Relaxed crystal structures

DyPt2Si (Pnma), relaxed in PBE:
{"group": "Pnma", "cell": {"a": 7.334, "b": 6.977, "c": 5.527}, "sites": [["Dy", "4c", 0.0263, 0.25, 0.1355], ["Pt", "8d", 0.1808, 0.051, 0.5919], ["Si", "4c", 0.3792, 0.25, 0.8642]]}

Dy3Au4Si4 (Immm), relaxed in r2SCAN:
{"group": "Immm", "cell": {"a": 14.103, "b": 6.915, "c": 4.268}, "sites": [["Dy", "2d", 0.5, 0, 0.5], ["Dy", "4e", 0.1264, 0, 0], ["Au", "8n", 0.335, 0.2009, 0], ["Si", "4f", 0.2163, 0.5, 0], ["Si", "4h", 0, 0.1756, 0.5]]}

Dy3Au4Si4 (Immm), relaxed in r2SCAN:
{"group": "Immm", "cell": {"a": 4.117, "b": 4.21, "c": 24.798}, "sites": [["Dy", "2a", 0, 0, 0], ["Dy", "4j", 0.5, 0, 0.3528], ["Au", "4j", 0.5, 0, 0.0939], ["Au", "4i", 0, 0, 0.2526], ["Si", "4j", 0.5, 0, 0.1901], ["Si", "4i", 0, 0, 0.453]]}

Dy2Au3Si3 (Amm2), relaxed in r2SCAN:
{"group": "Amm2", "cell": {"a": 4.208, "b": 4.141, "c": 17.566}, "sites": [["Dy", "2b", 0.5, 0, 0.144], ["Dy", "2a", 0, 0, 0.3536], ["Au", "2a", 0, 0, -0.0061], ["Au", "2b", 0.5, 0, 0.5023], ["Au", "2a", 0, 0, 0.7177], ["Si", "2a", 0, 0, 0.5824], ["Si", "2b", 0.5, 0, 0.7839], ["Si", "2b", 0.5, 0, 0.9149]]}

DyPd2Si (Pnma), relaxed in r2SCAN:
{"group": "Pnma", "cell": {"a": 7.321, "b": 6.912, "c": 5.51}, "sites": [["Dy", "4c", 0.0295, 0.25, 0.1434], ["Pd", "8d", 0.1774, 0.0517, 0.5931], ["Si", "4c", 0.3775, 0.25, 0.8559]]}

DyPt2Al (P63/mmc), relaxed in r2SCAN:
{"group": "P6_3/mmc", "cell": {"a": 4.311, "c": 9.198}, "sites": [["Dy", "2c", "1/3", "2/3", 0.25], ["Pt", "4f", "1/3", "2/3", 0.5823], ["Al", "2a", 0, 0, 0]]}

DyAu2Si (Pnma), relaxed in r2SCAN:
{"group": "Pnma", "cell": {"a": 8.076, "b": 6.923, "c": 5.426}, "sites": [["Dy", "4c", 0.0501, 0.25, 0.1301], ["Au", "8d", 0.1808, 0.0421, 0.622], ["Si", "4c", 0.3937, 0.25, 0.8572]]}
